Relaxed surfaces of PtCu6O8 (P2/m)

Miller indices refer to the conventional cell with roughly a = 6.0 Å, b = 2.8 Å, c = 11.3 Å, beta = 74.2°. A slab's termination, or an adsorbate's site, needn't be the most stable one. Unless it was free, the lattice is the bulk crystal's, which may come from another functional.

A (102) slab (12 Cu, 16 O and 2 Pt atoms, net moment 1.4 μB), relaxed in RPBE with the first 11 atoms held:
30
Lattice="2.8934 0 0 0 14.4481 0 0 0 23.7443" pbc="T T F"
O 0 9.249 10.159
Cu 1.447 2.345 10.474
O 0 3.52 11.081
O 0 11.949 11.104
Cu 0 10.195 11.824
O 0 5.982 11.921
Cu 1.447 7.224 12.412
O 0 8.466 12.903
Cu 0 4.253 13
O 0 2.499 13.719
O 0 10.928 13.743
O 0 1.954 7.299
Cu 1.447 3.13 7.767
O 0 4.327 8.192
Cu 0 0.38 8.32
O 0 13.054 8.855
O 0 7.017 9.07
Cu 1.447 8.133 9.641
Pt 0 5.24 9.989
Cu 1.447 12.487 9.977
O 0 1.224 10.055
O 0 5.235 14.682
Cu 1.447 11.791 14.717
Pt 0 9.122 14.836
Cu 1.447 2.126 14.889
Cu 1.447 6.311 15.289
O 0 12.494 15.731
O 0 7.459 15.873
Cu 0 14.284 15.928
O 0 1.648 16.037

A (102) slab (12 Cu, 16 O and 2 Pt atoms, net moment 1.3 μB), relaxed in RPBE with the first 16 atoms held:
30
Lattice="2.8934 0 0 0 14.4481 0 0 0 23.7443" pbc="T T F"
O 0 1.954 6.049
Cu 1.447 3.13 6.517
O 0 4.327 6.942
Cu 0 0.38 7.07
O 0 13.054 7.605
O 0 7.017 7.82
Cu 1.447 8.133 8.391
Pt 0 5.24 8.739
Cu 1.447 12.487 8.727
O 0 1.224 8.805
O 0 9.249 8.909
Cu 1.447 2.345 9.224
O 0 3.52 9.831
O 0 11.949 9.854
Cu 0 10.195 10.574
O 0 5.982 10.671
Cu 1.447 7.232 11.088
O 0 8.465 11.591
Cu 0 4.302 11.761
O 0 2.584 12.524
O 0 10.778 12.592
O 0 5.226 13.459
Cu 1.447 11.69 13.525
Pt 0 8.976 13.61
Cu 1.447 2.151 13.669
Cu 1.447 6.255 14.118
O 0 12.454 14.49
O 0 7.379 14.723
Cu 0 14.246 14.662
O 0 1.607 14.787

A (102) slab (12 Cu, 16 O and 2 Pt atoms, net moment 1.1 μB), relaxed in RPBE with the first 16 atoms held:
30
Lattice="2.8934 0 0 0 14.4481 0 0 0 23.7443" pbc="T T F"
O 0 1.648 6.458
O 0 7.459 6.621
Cu 0 14.284 6.567
O 0 12.494 6.763
Cu 1.447 6.311 7.206
Cu 1.447 2.126 7.606
Pt 0 9.122 7.659
O 0 5.235 7.812
Cu 1.447 11.791 7.777
O 0 2.499 8.775
O 0 10.928 8.752
Cu 0 4.253 9.494
O 0 8.466 9.591
Cu 1.447 7.224 10.082
O 0 5.982 10.574
Cu 0 10.195 10.671
O 0 3.477 11.362
O 0 11.908 11.467
Cu 1.447 2.224 11.75
O 0 1.103 12.197
O 0 9.212 12.342
Pt 0 5.201 12.479
Cu 1.447 12.424 12.58
Cu 1.447 8.094 12.849
O 0 6.973 13.407
O 0 12.998 13.683
Cu 0 0.361 14.017
O 0 4.302 14.264
Cu 1.447 3.098 14.621
O 0 1.922 15.032

A (102) slab with H2O added as an adsorbate (36 Cu, 2 H, 49 O and 6 Pt atoms, net moment 4 μB), relaxed in RPBE with the first 48 atoms held:
93
Lattice="8.6801 0 0 0 14.4481 0 0 0 23.7443" pbc="T T F"
O 0 1.954 6.049
O 2.893 1.954 6.049
O 5.787 1.954 6.049
Cu 1.447 3.13 6.517
Cu 4.34 3.13 6.517
Cu 7.233 3.13 6.517
O 0 4.327 6.942
O 2.893 4.327 6.942
O 5.787 4.327 6.942
Cu 0 0.38 7.07
Cu 2.893 0.38 7.07
Cu 5.787 0.38 7.07
O 0 13.054 7.605
O 2.893 13.054 7.605
O 5.787 13.054 7.605
O 0 7.017 7.82
O 2.893 7.017 7.82
O 5.787 7.017 7.82
Cu 1.447 8.133 8.391
Cu 4.34 8.133 8.391
Cu 7.233 8.133 8.391
Pt 0 5.24 8.739
Pt 2.893 5.24 8.739
Pt 5.787 5.24 8.739
Cu 1.447 12.487 8.727
Cu 4.34 12.487 8.727
Cu 7.233 12.487 8.727
O 0 1.224 8.805
O 2.893 1.224 8.805
O 5.787 1.224 8.805
O 0 9.249 8.909
O 2.893 9.249 8.909
O 5.787 9.249 8.909
Cu 1.447 2.345 9.224
Cu 4.34 2.345 9.224
Cu 7.233 2.345 9.224
O 0 3.52 9.831
O 2.893 3.52 9.831
O 5.787 3.52 9.831
O 0 11.949 9.854
O 2.893 11.949 9.854
O 5.787 11.949 9.854
Cu 0 10.195 10.574
Cu 2.893 10.195 10.574
Cu 5.787 10.195 10.574
O 0 5.982 10.671
O 2.893 5.982 10.671
O 5.787 5.982 10.671
Cu 1.443 7.213 11.142
Cu 4.344 7.216 11.137
Cu 7.232 7.239 11.068
O 0.003 8.459 11.591
O 5.784 8.46 11.584
Cu 2.894 4.284 11.749
O 2.893 8.427 11.711
Cu 5.79 4.298 11.761
Cu 8.676 4.298 11.76
O 0.001 2.58 12.524
O 2.894 2.563 12.515
O 5.787 2.578 12.523
O 2.889 10.856 12.539
O 5.802 10.808 12.553
O 8.663 10.809 12.555
O 2.892 5.209 13.438
O 5.788 5.227 13.458
O 8.675 5.231 13.455
Cu 1.426 11.746 13.479
Cu 4.359 11.742 13.475
Cu 7.232 11.71 13.512
Pt 5.808 9.017 13.6
Pt 8.653 9.013 13.596
Pt 2.887 9.083 13.612
Cu 1.449 2.135 13.665
Cu 4.339 2.134 13.665
Cu 7.234 2.146 13.668
Cu 1.446 6.27 14.063
Cu 4.339 6.27 14.058
Cu 7.23 6.272 14.107
O 5.792 12.449 14.504
O 8.67 12.454 14.5
O 2.896 7.37 14.649
O 2.897 12.406 14.561
O 0.002 7.4 14.694
O 5.776 7.404 14.702
Cu 2.897 14.219 14.728
Cu 5.798 14.243 14.671
Cu 8.666 14.247 14.669
O 0.001 1.606 14.788
O 2.894 1.583 14.784
O 5.786 1.603 14.787
H 2.924 10.962 15.474
O 2.802 9.964 15.598
H 3.54 9.621 16.133

A (102) slab with H2O added as an adsorbate (36 Cu, 2 H, 49 O and 6 Pt atoms, net moment 3 μB), relaxed in RPBE with the first 48 atoms held:
93
Lattice="8.6801 0 0 0 14.4481 0 0 0 23.7443" pbc="T T F"
O 0 1.648 6.458
O 2.893 1.648 6.458
O 5.787 1.648 6.458
O 0 7.459 6.621
O 2.893 7.459 6.621
O 5.787 7.459 6.621
Cu 0 14.284 6.567
Cu 2.893 14.284 6.567
Cu 5.787 14.284 6.567
O 0 12.494 6.763
O 2.893 12.494 6.763
O 5.787 12.494 6.763
Cu 1.447 6.311 7.206
Cu 4.34 6.311 7.206
Cu 7.233 6.311 7.206
Cu 1.447 2.126 7.606
Cu 4.34 2.126 7.606
Cu 7.233 2.126 7.606
Pt 0 9.122 7.659
Pt 2.893 9.122 7.659
Pt 5.787 9.122 7.659
O 0 5.235 7.812
O 2.893 5.235 7.812
O 5.787 5.235 7.812
Cu 1.447 11.791 7.777
Cu 4.34 11.791 7.777
Cu 7.233 11.791 7.777
O 0 2.499 8.775
O 2.893 2.499 8.775
O 5.787 2.499 8.775
O 0 10.928 8.752
O 2.893 10.928 8.752
O 5.787 10.928 8.752
Cu 0 4.253 9.494
Cu 2.893 4.253 9.494
Cu 5.787 4.253 9.494
O 0 8.466 9.591
O 2.893 8.466 9.591
O 5.787 8.466 9.591
Cu 1.447 7.224 10.082
Cu 4.34 7.224 10.082
Cu 7.233 7.224 10.082
O 0 5.982 10.574
O 2.893 5.982 10.574
O 5.787 5.982 10.574
Cu 0 10.195 10.671
Cu 2.893 10.195 10.671
Cu 5.787 10.195 10.671
O 0.009 3.479 11.367
O 2.896 3.47 11.395
O 5.781 3.478 11.369
O 2.893 11.919 11.437
O 5.796 11.918 11.459
O 8.668 11.919 11.457
Cu 1.455 2.227 11.819
Cu 4.337 2.228 11.824
Cu 7.236 2.23 11.753
O 0 1.103 12.198
O 5.792 1.104 12.212
O -0.001 9.223 12.346
O 2.893 9.224 12.345
O 5.786 9.222 12.345
O 2.897 1.133 12.404
Pt 2.894 5.209 12.486
Pt 5.789 5.205 12.481
Pt 8.678 5.206 12.481
Cu 4.342 12.447 12.547
Cu 1.442 12.45 12.541
Cu 7.233 12.436 12.583
Cu 1.445 8.106 12.852
Cu 4.34 8.106 12.852
Cu 7.233 8.105 12.853
O 2.893 6.988 13.408
O 5.787 6.982 13.409
O 8.679 6.983 13.41
O 2.888 13.016 13.616
O 0.008 13.012 13.689
O 5.781 13.014 13.684
Cu 5.798 0.381 14.024
Cu 8.666 0.385 14.009
Cu 2.895 0.348 14.205
O 5.792 4.313 14.273
O 8.674 4.313 14.272
O 2.893 4.358 14.299
Cu 1.447 3.144 14.65
Cu 7.234 3.103 14.644
Cu 4.338 3.143 14.656
O 0.014 1.929 15.066
O 5.775 1.933 15.064
O 2.889 2.012 15.106
H 2.352 13.11 16.171
O 2.865 13.935 16.229
H 2.352 0.101 16.783

A (102) slab with NH3 added as an adsorbate (36 Cu, 3 H, 1 N, 48 O and 6 Pt atoms, net moment 4 μB), relaxed in RPBE with the first 48 atoms held:
94
Lattice="8.6801 0 0 0 14.4481 0 0 0 23.7443" pbc="T T F"
O 0 1.954 6.049
O 2.893 1.954 6.049
O 5.787 1.954 6.049
Cu 1.447 3.13 6.517
Cu 4.34 3.13 6.517
Cu 7.233 3.13 6.517
O 0 4.327 6.942
O 2.893 4.327 6.942
O 5.787 4.327 6.942
Cu 0 0.38 7.07
Cu 2.893 0.38 7.07
Cu 5.787 0.38 7.07
O 0 13.054 7.605
O 2.893 13.054 7.605
O 5.787 13.054 7.605
O 0 7.017 7.82
O 2.893 7.017 7.82
O 5.787 7.017 7.82
Cu 1.447 8.133 8.391
Cu 4.34 8.133 8.391
Cu 7.233 8.133 8.391
Pt 0 5.24 8.739
Pt 2.893 5.24 8.739
Pt 5.787 5.24 8.739
Cu 1.447 12.487 8.727
Cu 4.34 12.487 8.727
Cu 7.233 12.487 8.727
O 0 1.224 8.805
O 2.893 1.224 8.805
O 5.787 1.224 8.805
O 0 9.249 8.909
O 2.893 9.249 8.909
O 5.787 9.249 8.909
Cu 1.447 2.345 9.224
Cu 4.34 2.345 9.224
Cu 7.233 2.345 9.224
O 0 3.52 9.831
O 2.893 3.52 9.831
O 5.787 3.52 9.831
O 0 11.949 9.854
O 2.893 11.949 9.854
O 5.787 11.949 9.854
Cu 0 10.195 10.574
Cu 2.893 10.195 10.574
Cu 5.787 10.195 10.574
O 0 5.982 10.671
O 2.893 5.982 10.671
O 5.787 5.982 10.671
Cu 1.447 7.223 11.134
Cu 4.34 7.243 11.065
Cu 7.233 7.223 11.134
O 2.889 8.458 11.584
O 5.791 8.458 11.584
Cu 0 4.291 11.743
O 0 8.439 11.694
Cu 2.9 4.307 11.759
Cu 5.781 4.307 11.759
O 0 2.583 12.526
O 2.895 2.595 12.533
O 5.785 2.595 12.533
O 0 10.86 12.546
O 2.909 10.816 12.558
O 5.771 10.816 12.558
O 0 5.218 13.429
Cu 1.464 11.784 13.446
Cu 7.216 11.784 13.446
O 2.901 5.244 13.453
O 5.779 5.244 13.453
Cu 4.34 11.744 13.49
Pt 2.923 9.029 13.607
Pt 5.757 9.029 13.607
Pt 0 9.091 13.633
Cu 1.447 2.185 13.686
Cu 4.34 2.186 13.689
Cu 7.233 2.185 13.686
Cu 1.449 6.277 14.055
Cu 4.34 6.288 14.113
Cu 7.231 6.277 14.055
O 0 12.512 14.464
O 2.897 12.515 14.456
O 5.784 12.515 14.456
O 0 7.358 14.656
O 2.885 7.415 14.711
O 5.796 7.415 14.711
Cu 0 14.308 14.68
Cu 2.9 14.305 14.663
Cu 5.78 14.305 14.663
O 0 1.667 14.819
O 2.893 1.665 14.819
O 5.787 1.665 14.819
N 0 9.861 15.599
H 0 10.897 15.592
H 0.825 9.516 16.096
H 7.855 9.516 16.096

A (102) slab (36 Cu, 48 O and 6 Pt atoms, net moment 3.8 μB), relaxed in RPBE with the first 48 atoms held:
90
Lattice="8.6801 0 0 0 14.4481 0 0 0 23.7443" pbc="T T F"
O 0 1.954 6.049
O 2.893 1.954 6.049
O 5.787 1.954 6.049
Cu 1.447 3.13 6.517
Cu 4.34 3.13 6.517
Cu 7.233 3.13 6.517
O 0 4.327 6.942
O 2.893 4.327 6.942
O 5.787 4.327 6.942
Cu 0 0.38 7.07
Cu 2.893 0.38 7.07
Cu 5.787 0.38 7.07
O 0 13.054 7.605
O 2.893 13.054 7.605
O 5.787 13.054 7.605
O 0 7.017 7.82
O 2.893 7.017 7.82
O 5.787 7.017 7.82
Cu 1.447 8.133 8.391
Cu 4.34 8.133 8.391
Cu 7.233 8.133 8.391
Pt 0 5.24 8.739
Pt 2.893 5.24 8.739
Pt 5.787 5.24 8.739
Cu 1.447 12.487 8.727
Cu 4.34 12.487 8.727
Cu 7.233 12.487 8.727
O 0 1.224 8.805
O 2.893 1.224 8.805
O 5.787 1.224 8.805
O 0 9.249 8.909
O 2.893 9.249 8.909
O 5.787 9.249 8.909
Cu 1.447 2.345 9.224
Cu 4.34 2.345 9.224
Cu 7.233 2.345 9.224
O 0 3.52 9.831
O 2.893 3.52 9.831
O 5.787 3.52 9.831
O 0 11.949 9.854
O 2.893 11.949 9.854
O 5.787 11.949 9.854
Cu 0 10.195 10.574
Cu 2.893 10.195 10.574
Cu 5.787 10.195 10.574
O 0 5.982 10.671
O 2.893 5.982 10.671
O 5.787 5.982 10.671
Cu 1.447 7.236 11.086
Cu 4.34 7.237 11.086
Cu 7.233 7.236 11.086
O 0 8.464 11.594
O 2.893 8.466 11.594
O 5.787 8.466 11.594
Cu 0 4.307 11.765
Cu 2.893 4.307 11.764
Cu 5.787 4.307 11.764
O 0 2.593 12.533
O 2.893 2.592 12.532
O 5.787 2.592 12.532
O 0 10.781 12.591
O 2.893 10.78 12.592
O 5.787 10.78 12.592
O 0 5.241 13.458
O 2.893 5.239 13.459
O 5.787 5.239 13.459
Cu 1.447 11.703 13.511
Cu 4.34 11.703 13.511
Cu 7.234 11.703 13.511
Pt 0 8.981 13.615
Pt 2.894 8.98 13.616
Pt 5.787 8.98 13.616
Cu 1.447 2.167 13.68
Cu 4.34 2.166 13.68
Cu 7.233 2.167 13.68
Cu 1.446 6.266 14.124
Cu 4.34 6.265 14.124
Cu 7.234 6.266 14.124
O 0 12.481 14.463
O 2.893 12.479 14.464
O 5.787 12.479 14.464
O 0 7.387 14.735
O 2.894 7.386 14.735
O 5.787 7.386 14.735
Cu 0 14.27 14.664
Cu 2.894 14.268 14.662
Cu 5.786 14.268 14.662
O 0 1.63 14.803
O 2.894 1.629 14.802
O 5.787 1.629 14.802
